Relaxed structures from a DFT study of B on Si's site at the Frank partial of interstitial type in Si (Fd-3m)

They can include metastable forms and reference structures, such as a clean host or a free molecule. Learned potentials proposed many of the starting structures, and made any amorphous part.

The defect in the dipole's cell (BSi623, charge +1), relaxed in r2SCAN:
624
Lattice="20.0514 -20.3168 -0.0005 20.2121 20.3168 -0.0013 0 0 15.3992" pbc="T T T"
Si 25.361 -12.382 0.022
Si 18.651 -9.757 0.017
Si 14.116 -9.171 0.001
Si 20.9 -9.004 0.039
Si 14.136 -6.778 0.041
Si 25.563 6.782 0.04
Si 18.798 9.018 0.039
Si 25.58 9.174 0
Si 21.047 9.767 0.016
Si 14.332 12.407 0.021
Si 25.377 -10.035 0.06
Si 27.665 -9.504 0.103
Si 27.662 -7.116 0.12
Si 20.927 -6.653 0.079
Si 29.931 -6.537 0.134
Si 23.208 -5.961 0.1
Si 16.37 -5.901 0.067
Si 23.255 -3.586 0.14
Si 16.384 -3.52 0.118
Si 11.8 -2.818 0.12
Si 18.662 -2.738 0.129
Si 21.038 2.75 0.129
Si 27.896 2.832 0.124
Si 23.317 3.529 0.117
Si 16.451 3.604 0.141
Si 23.328 5.909 0.066
Si 16.494 5.981 0.101
Si 9.774 6.565 0.133
Si 18.774 6.667 0.079
Si 12.041 7.144 0.12
Si 12.036 9.53 0.104
Si 14.321 10.06 0.06
Si 29.945 -4.136 0.178
Si 25.543 -2.872 0.166
Si 18.714 -0.365 0.193
Si 20.991 0.378 0.192
Si 14.164 2.895 0.169
Si 9.757 4.164 0.178
Si 25.553 -0.455 0.267
Si 14.175 0.473 0.28
Si 11.913 -0.298 0.425
Si 27.819 0.322 0.426
Si 31.3 1.208 1.226
Si 8.295 -1.345 1.469
Si 6.007 -1.138 1.595
Si 33.666 -1.12 1.581
Si 33.593 1.151 1.572
Si 35.787 -1.944 1.71
Si 5.951 1.126 1.661
Si 3.84 1.96 1.739
Si 37.803 1.979 1.729
Si 22.078 18.347 1.729
Si 19.929 19.157 1.743
Si 19.74 -19.147 1.751
Si 17.56 -15.996 1.83
Si 6.384 -4.774 1.837
Si 8.502 -3.642 1.837
Si 31.189 3.525 1.786
Si 33.281 4.742 1.819
Si 22.129 16.005 1.832
Si 24.116 -16.055 1.87
Si 19.755 -15.201 1.852
Si 13.074 -13.238 1.857
Si 26.442 -13.244 1.946
Si 19.753 -12.87 1.896
Si 15.256 -12.246 1.881
Si 21.989 -12.139 1.92
Si 15.272 -9.885 1.922
Si 10.809 -9.584 1.887
Si 17.5 -9.022 1.945
Si 10.859 -7.202 1.886
Si 33.314 -4.699 1.876
Si 35.618 -4.249 1.863
Si 6.363 4.745 1.899
Si 28.838 7.202 1.881
Si 22.195 9.028 1.945
Si 28.888 9.583 1.889
Si 24.423 9.884 1.922
Si 17.705 12.152 1.918
Si 24.43 12.241 1.884
Si 19.94 12.88 1.895
Si 26.614 13.215 1.863
Si 13.249 13.282 1.936
Si 19.934 15.211 1.851
Si 28.74 -10.429 2.032
Si 22.011 -9.804 1.961
Si 24.288 -9.174 1.987
Si 30.999 -7.481 2.042
Si 24.31 -6.811 2.023
Si 17.52 -6.658 1.988
Si 26.591 -6.19 2.049
Si 12.979 -6.038 1.969
Si 19.783 -5.88 2.007
Si 12.969 -3.6 2.035
Si 19.817 -3.516 2.05
Si 19.884 3.528 2.05
Si 26.728 3.609 2.036
Si 19.916 5.891 2.008
Si 26.717 6.043 1.97
Si 13.107 6.209 2.049
Si 22.178 6.666 1.987
Si 15.388 6.828 2.023
Si 8.696 7.504 2.042
Si 15.408 9.193 1.986
Si 17.685 9.816 1.961
Si 10.958 10.452 2.032
Si 26.627 -3.783 2.085
Si 28.905 -3.135 2.135
Si 22.107 -2.784 2.067
Si 15.229 -2.738 2.05
Si 22.139 -0.408 2.121
Si 17.572 0.421 2.124
Si 24.471 2.749 2.051
Si 17.596 2.798 2.069
Si 10.79 3.156 2.138
Si 13.07 3.801 2.084
Si 15.305 -0.342 2.177
Si 24.412 0.352 2.168
Si 28.809 -0.699 2.424
Si 10.875 0.716 2.425
Si 8.822 -0.074 3.333
Si 30.873 0.112 3.256
Si 5.029 -1.93 3.543
Si 32.518 -1.571 3.541
Si 34.606 1.929 3.513
Si 2.873 -1.159 3.644
Si 36.804 -1.147 3.635
Si 36.769 1.17 3.629
Si 7.151 1.596 3.58
Si 20.753 -18.341 3.679
Si 2.841 1.156 3.665
Si 29.985 4.119 3.745
Si 34.498 4.224 3.736
Si 18.899 18.353 3.664
Si 20.83 -15.998 3.772
Si 23.048 -15.258 3.798
Si 16.456 -15.235 3.758
Si 16.426 -12.912 3.803
Si 23.078 -12.943 3.842
Si 18.639 -12.101 3.823
Si 11.958 -10.246 3.811
Si 14.116 -9.173 3.849
Si 9.709 -6.549 3.801
Si 5.181 -4.221 3.753
Si 9.728 -4.156 3.786
Si 32.253 -3.861 3.815
Si 7.441 3.884 3.821
Si 29.997 6.523 3.78
Si 32.121 7.702 3.784
Si 27.741 10.241 3.814
Si 21.051 12.107 3.824
Si 27.786 12.607 3.794
Si 23.264 12.916 3.805
Si 16.613 12.957 3.838
Si 23.224 15.239 3.763
Si 16.638 15.271 3.791
Si 18.856 16.01 3.768
Si 25.359 -12.385 3.872
Si 25.374 -10.04 3.91
Si 18.648 -9.759 3.867
Si 20.897 -9.007 3.889
Si 14.136 -6.779 3.89
Si 20.923 -6.656 3.93
Si 16.37 -5.901 3.916
Si 23.328 5.909 3.916
Si 18.774 6.667 3.93
Si 25.562 6.784 3.891
Si 18.798 9.018 3.889
Si 25.579 9.175 3.851
Si 21.047 9.767 3.867
Si 14.32 10.063 3.906
Si 14.33 12.411 3.863
Si 27.661 -9.51 3.954
Si 27.656 -7.125 3.971
Si 29.924 -6.543 3.982
Si 23.203 -5.966 3.951
Si 29.936 -4.141 4.028
Si 23.246 -3.591 3.992
Si 16.384 -3.52 3.968
Si 25.533 -2.881 4.02
Si 11.8 -2.819 3.97
Si 18.663 -2.738 3.979
Si 18.716 -0.365 4.041
Si 20.994 0.377 4.04
Si 21.037 2.75 3.979
Si 27.897 2.819 3.968
Si 14.165 2.895 4.019
Si 23.315 3.529 3.968
Si 16.452 3.604 3.991
Si 9.756 4.165 4.028
Si 16.494 5.98 3.951
Si 9.774 6.565 3.983
Si 12.041 7.145 3.97
Si 12.036 9.529 3.953
Si 25.524 -0.461 4.13
Si 14.176 0.473 4.13
Si 11.914 -0.298 4.275
Si 27.783 0.308 4.28
Si 8.294 -1.346 5.32
Si 31.379 1.351 5.287
Si 6.006 -1.138 5.446
Si 33.662 1.151 5.438
Si 33.718 -1.115 5.474
Si 5.95 1.125 5.511
Si 19.726 -19.146 5.594
Si 35.828 -1.947 5.576
Si 3.839 1.959 5.591
Si 37.785 1.976 5.567
Si 22.07 18.349 5.575
Si 19.918 19.158 5.586
Si 24.115 -16.057 5.72
Si 17.554 -15.999 5.677
Si 19.75 -15.204 5.7
Si 13.081 -13.213 5.71
Si 19.751 -12.872 5.745
Si 15.263 -12.235 5.732
Si 10.81 -9.588 5.735
Si 10.859 -7.205 5.735
Si 6.384 -4.775 5.689
Si 33.327 -4.728 5.744
Si 35.625 -4.25 5.714
Si 8.502 -3.643 5.687
Si 31.188 3.645 5.673
Si 6.361 4.744 5.749
Si 33.305 4.777 5.676
Si 28.848 7.185 5.72
Si 28.892 9.571 5.732
Si 24.43 12.241 5.735
Si 19.939 12.882 5.743
Si 26.614 13.215 5.714
Si 19.932 15.213 5.698
Si 22.127 16.007 5.68
Si 26.441 -13.245 5.796
Si 21.986 -12.141 5.769
Si 15.274 -9.878 5.772
Si 22.009 -9.805 5.811
Si 24.286 -9.177 5.837
Si 17.502 -9.018 5.795
Si 17.521 -6.656 5.838
Si 12.98 -6.039 5.819
Si 26.72 6.038 5.817
Si 22.179 6.665 5.838
Si 22.195 9.027 5.796
Si 15.408 9.194 5.834
Si 17.685 9.817 5.81
Si 24.423 9.884 5.774
Si 17.704 12.153 5.766
Si 13.252 13.262 5.793
Si 28.739 -10.432 5.882
Si 30.998 -7.484 5.892
Si 24.308 -6.813 5.873
Si 26.589 -6.194 5.9
Si 19.783 -5.88 5.858
Si 26.625 -3.787 5.937
Si 12.969 -3.6 5.885
Si 19.816 -3.516 5.901
Si 22.104 -2.785 5.92
Si 15.23 -2.738 5.9
Si 24.471 2.747 5.9
Si 17.596 2.799 5.919
Si 19.885 3.527 5.901
Si 26.731 3.602 5.883
Si 13.07 3.801 5.934
Si 19.916 5.891 5.858
Si 13.107 6.21 5.899
Si 15.387 6.829 5.871
Si 8.695 7.502 5.893
Si 10.956 10.45 5.882
Si 28.904 -3.141 5.991
Si 22.129 -0.409 5.976
Si 15.307 -0.342 6.027
Si 17.576 0.421 5.975
Si 24.396 0.352 6.029
Si 10.79 3.157 5.987
Si 28.812 -0.706 6.278
Si 10.876 0.716 6.274
Si 8.822 -0.074 7.182
Si 30.86 0.093 7.173
Si 5.022 -1.928 7.391
Si 32.527 -1.579 7.401
Si 7.152 1.596 7.43
Si 34.635 1.938 7.387
Si 20.741 -18.343 7.527
Si 2.864 -1.159 7.492
Si 36.827 -1.143 7.502
Si 2.831 1.156 7.513
Si 36.792 1.172 7.493
Si 18.915 18.352 7.522
Si 20.825 -16 7.622
Si 23.044 -15.259 7.647
Si 16.463 -15.232 7.61
Si 5.179 -4.219 7.602
Si 9.729 -4.158 7.636
Si 29.966 4.154 7.628
Si 34.506 4.231 7.595
Si 29.988 6.545 7.646
Si 32.121 7.709 7.639
Si 27.789 12.599 7.642
Si 23.222 15.24 7.613
Si 16.643 15.269 7.642
Si 18.86 16.009 7.619
Si 16.429 -12.909 7.654
Si 23.076 -12.944 7.691
Si 25.358 -12.386 7.722
Si 18.642 -12.099 7.674
Si 11.957 -10.241 7.664
Si 18.649 -9.758 7.717
Si 14.117 -9.17 7.701
Si 20.898 -9.006 7.74
Si 14.136 -6.777 7.741
Si 9.71 -6.552 7.65
Si 32.253 -3.867 7.666
Si 7.441 3.884 7.671
Si 25.567 6.78 7.741
Si 18.797 9.019 7.738
Si 25.582 9.172 7.7
Si 21.046 9.768 7.716
Si 27.747 10.23 7.662
Si 21.049 12.109 7.673
Si 14.334 12.402 7.719
Si 23.262 12.918 7.654
Si 16.615 12.955 7.689
Si 25.373 -10.041 7.76
Si 27.66 -9.511 7.804
Si 27.655 -7.126 7.821
Si 20.924 -6.655 7.78
Si 29.923 -6.546 7.833
Si 23.204 -5.965 7.802
Si 16.37 -5.9 7.767
Si 23.248 -3.59 7.843
Si 16.385 -3.519 7.819
Si 11.8 -2.819 7.819
Si 18.664 -2.737 7.83
Si 21.039 2.75 7.83
Si 27.895 2.821 7.82
Si 23.319 3.528 7.82
Si 16.451 3.605 7.841
Si 23.331 5.908 7.766
Si 16.493 5.982 7.801
Si 9.774 6.565 7.833
Si 18.774 6.668 7.779
Si 12.04 7.145 7.82
Si 12.035 9.53 7.804
Si 14.322 10.057 7.759
Si 29.937 -4.146 7.883
Si 25.535 -2.88 7.873
Si 18.716 -0.365 7.895
Si 20.995 0.378 7.897
Si 14.165 2.895 7.868
Si 9.756 4.164 7.877
Si 25.524 -0.46 7.984
Si 14.175 0.473 7.979
Si 11.914 -0.298 8.124
Si 27.785 0.304 8.139
Si 8.293 -1.346 9.167
Si 31.368 1.343 9.194
Si 6.005 -1.138 9.293
Si 33.723 -1.113 9.33
Si 33.655 1.151 9.291
Si 35.832 -1.948 9.431
Si 5.949 1.126 9.359
Si 3.837 1.959 9.437
Si 37.792 1.977 9.434
Si 22.072 18.348 9.431
Si 19.921 19.158 9.448
Si 19.731 -19.146 9.453
Si 17.555 -15.997 9.532
Si 6.384 -4.775 9.535
Si 8.502 -3.643 9.536
Si 31.19 3.644 9.532
Si 33.306 4.779 9.531
Si 22.127 16.007 9.532
Si 24.115 -16.057 9.568
Si 19.751 -15.203 9.552
Si 13.082 -13.211 9.563
Si 26.441 -13.245 9.646
Si 19.752 -12.871 9.596
Si 15.264 -12.234 9.584
Si 21.988 -12.14 9.619
Si 15.275 -9.877 9.623
Si 10.811 -9.587 9.589
Si 17.503 -9.017 9.646
Si 10.859 -7.204 9.587
Si 33.331 -4.728 9.595
Si 35.628 -4.25 9.564
Si 6.361 4.744 9.598
Si 28.847 7.19 9.589
Si 22.195 9.028 9.644
Si 28.892 9.574 9.591
Si 24.424 9.884 9.621
Si 17.704 12.153 9.618
Si 24.43 12.241 9.583
Si 19.939 12.881 9.594
Si 26.615 13.214 9.56
Si 13.254 13.262 9.644
Si 19.933 15.213 9.551
Si 28.74 -10.431 9.732
Si 22.011 -9.804 9.662
Si 24.288 -9.174 9.687
Si 31 -7.481 9.744
Si 24.311 -6.81 9.724
Si 17.522 -6.655 9.688
Si 12.979 -6.038 9.669
Si 19.785 -5.878 9.709
Si 12.969 -3.6 9.735
Si 19.884 3.528 9.75
Si 26.736 3.601 9.741
Si 19.916 5.892 9.707
Si 26.722 6.037 9.67
Si 13.106 6.21 9.748
Si 22.179 6.666 9.686
Si 15.387 6.83 9.723
Si 8.695 7.503 9.742
Si 15.407 9.195 9.688
Si 17.685 9.817 9.661
Si 10.956 10.452 9.733
Si 26.593 -6.189 9.75
Si 26.632 -3.781 9.789
Si 19.819 -3.514 9.752
Si 28.913 -3.136 9.847
Si 22.109 -2.783 9.772
Si 15.229 -2.738 9.75
Si 22.142 -0.407 9.832
Si 17.572 0.422 9.825
Si 24.475 2.747 9.752
Si 17.596 2.799 9.768
Si 10.79 3.156 9.836
Si 13.07 3.801 9.784
Si 15.304 -0.342 9.877
Si 24.416 0.353 9.893
Si 28.83 -0.703 10.144
Si 10.875 0.716 10.123
Si 8.821 -0.074 11.03
Si 30.864 0.101 11.095
Si 5.029 -1.93 11.241
Si 34.612 1.938 11.246
Si 32.535 -1.573 11.258
Si 2.873 -1.159 11.343
Si 36.774 1.173 11.349
Si 7.151 1.596 11.278
Si 20.752 -18.341 11.379
Si 36.811 -1.144 11.365
Si 2.84 1.156 11.364
Si 18.903 18.353 11.379
Si 20.83 -15.998 11.472
Si 23.048 -15.257 11.497
Si 16.46 -15.231 11.462
Si 16.429 -12.909 11.506
Si 23.079 -12.941 11.541
Si 18.642 -12.098 11.525
Si 11.958 -10.244 11.516
Si 9.709 -6.549 11.5
Si 5.181 -4.221 11.451
Si 9.728 -4.156 11.485
Si 32.264 -3.862 11.516
Si 7.441 3.884 11.52
Si 29.981 4.129 11.497
Si 34.501 4.231 11.453
Si 29.997 6.529 11.507
Si 32.122 7.705 11.494
Si 25.58 9.175 11.55
Si 27.741 10.24 11.512
Si 21.051 12.108 11.522
Si 27.786 12.607 11.492
Si 23.263 12.917 11.504
Si 16.614 12.956 11.54
Si 23.224 15.239 11.463
Si 16.64 15.27 11.495
Si 18.857 16.01 11.471
Si 25.361 -12.383 11.572
Si 25.377 -10.037 11.61
Si 18.651 -9.757 11.568
Si 14.117 -9.172 11.552
Si 20.9 -9.004 11.589
Si 14.136 -6.778 11.592
Si 20.928 -6.652 11.63
Si 16.37 -5.901 11.617
Si 23.329 5.909 11.615
Si 18.774 6.668 11.629
Si 25.563 6.782 11.59
Si 18.798 9.019 11.588
Si 21.047 9.767 11.565
Si 14.32 10.064 11.612
Si 14.33 12.412 11.577
Si 27.663 -9.505 11.654
Si 27.662 -7.118 11.672
Si 29.928 -6.534 11.685
Si 23.209 -5.96 11.652
Si 29.947 -4.131 11.744
Si 23.257 -3.584 11.694
Si 16.384 -3.52 11.668
Si 25.547 -2.869 11.726
Si 11.8 -2.818 11.669
Si 18.662 -2.737 11.679
Si 18.713 -0.365 11.742
Si 20.991 0.378 11.743
Si 21.038 2.75 11.679
Si 27.908 2.811 11.672
Si 14.165 2.895 11.718
Si 23.317 3.529 11.668
Si 16.451 3.605 11.691
Si 9.756 4.164 11.727
Si 16.494 5.981 11.651
Si 9.774 6.565 11.682
Si 12.041 7.145 11.67
Si 12.036 9.53 11.654
Si 25.567 -0.451 11.849
Si 14.174 0.473 11.829
Si 11.913 -0.298 11.974
Si 27.853 0.301 12.045
Si 8.295 -1.345 13.018
Si 6.008 -1.138 13.144
Si 33.693 -1.117 13.21
Si 5.951 1.125 13.21
Si 31.333 1.217 13.225
Si 33.641 1.151 13.153
Si 19.735 -19.146 13.298
Si 35.806 -1.947 13.295
Si 3.841 1.96 13.289
Si 37.796 1.979 13.278
Si 22.077 18.348 13.278
Si 19.927 19.157 13.294
Si 24.117 -16.055 13.419
Si 17.56 -15.995 13.38
Si 19.755 -15.2 13.401
Si 13.076 -13.233 13.416
Si 19.756 -12.868 13.445
Si 15.258 -12.243 13.435
Si 10.809 -9.584 13.437
Si 10.858 -7.202 13.436
Si 6.384 -4.774 13.387
Si 35.623 -4.251 13.417
Si 8.502 -3.642 13.386
Si 31.182 3.566 13.403
Si 6.363 4.745 13.448
Si 33.288 4.75 13.39
Si 28.84 7.2 13.43
Si 28.888 9.581 13.436
Si 24.43 12.241 13.433
Si 19.94 12.88 13.443
Si 26.614 13.216 13.412
Si 19.934 15.211 13.399
Si 22.128 16.006 13.381
Si 26.442 -13.244 13.496
Si 21.991 -12.135 13.469
Si 15.273 -9.883 13.473
Si 22.017 -9.798 13.511
Si 24.295 -9.165 13.536
Si 17.501 -9.02 13.495
Si 17.52 -6.658 13.538
Si 12.979 -6.038 13.519
Si 33.319 -4.699 13.464
Si 26.719 6.039 13.517
Si 22.178 6.666 13.536
Si 22.195 9.028 13.494
Si 15.408 9.193 13.536
Si 17.685 9.817 13.51
Si 24.423 9.884 13.471
Si 17.705 12.152 13.467
Si 13.251 13.282 13.503
Si 28.741 -10.429 13.581
Si 31 -7.48 13.593
Si 24.324 -6.798 13.573
Si 26.608 -6.166 13.599
Si 19.783 -5.879 13.557
Si 26.665 -3.75 13.637
Si 12.968 -3.6 13.585
Si 19.817 -3.516 13.6
Si 22.106 -2.783 13.619
Si 15.228 -2.738 13.6
Si 24.473 2.748 13.599
Si 17.595 2.799 13.618
Si 19.884 3.528 13.6
Si 26.734 3.603 13.582
Si 13.07 3.801 13.634
Si 19.916 5.892 13.557
Si 13.107 6.21 13.598
Si 15.387 6.829 13.572
Si 8.696 7.504 13.592
Si 10.958 10.453 13.582
Si 28.951 -3.071 13.702
Si 22.133 -0.408 13.674
Si 15.304 -0.342 13.726
Si 17.572 0.422 13.674
Si 24.402 0.353 13.728
Si 10.79 3.157 13.686
Si 10.876 0.716 13.974
Si 29.061 -0.615 14.076
Si 8.823 -0.074 14.881
B 30.889 0.084 14.857
Si 5.029 -1.929 15.091
Si 32.339 -1.412 15.071
Si 7.152 1.596 15.13
Si 34.638 1.921 15.094
Si 20.75 -18.34 15.227
Si 2.873 -1.159 15.193
Si 36.829 -1.148 15.205
Si 2.839 1.156 15.213
Si 36.798 1.168 15.197
Si 18.916 18.348 15.224
Si 20.83 -15.997 15.322
Si 23.049 -15.256 15.346
Si 16.465 -15.233 15.31
Si 5.181 -4.22 15.302
Si 9.728 -4.156 15.335
Si 29.962 4.164 15.329
Si 34.513 4.217 15.297
Si 29.986 6.552 15.347
Si 32.118 7.709 15.339
Si 27.786 12.606 15.342
Si 23.224 15.239 15.313
Si 16.64 15.27 15.345
Si 18.859 16.006 15.32
Si 16.431 -12.911 15.354
Si 23.08 -12.94 15.391
Si 18.643 -12.098 15.374
Si 11.957 -10.241 15.363
Si 9.709 -6.549 15.35
Si 32.248 -3.755 15.361
Si 7.442 3.884 15.37
Si 27.741 10.239 15.362
Si 21.051 12.108 15.373
Si 23.263 12.917 15.354
Si 16.615 12.955 15.39
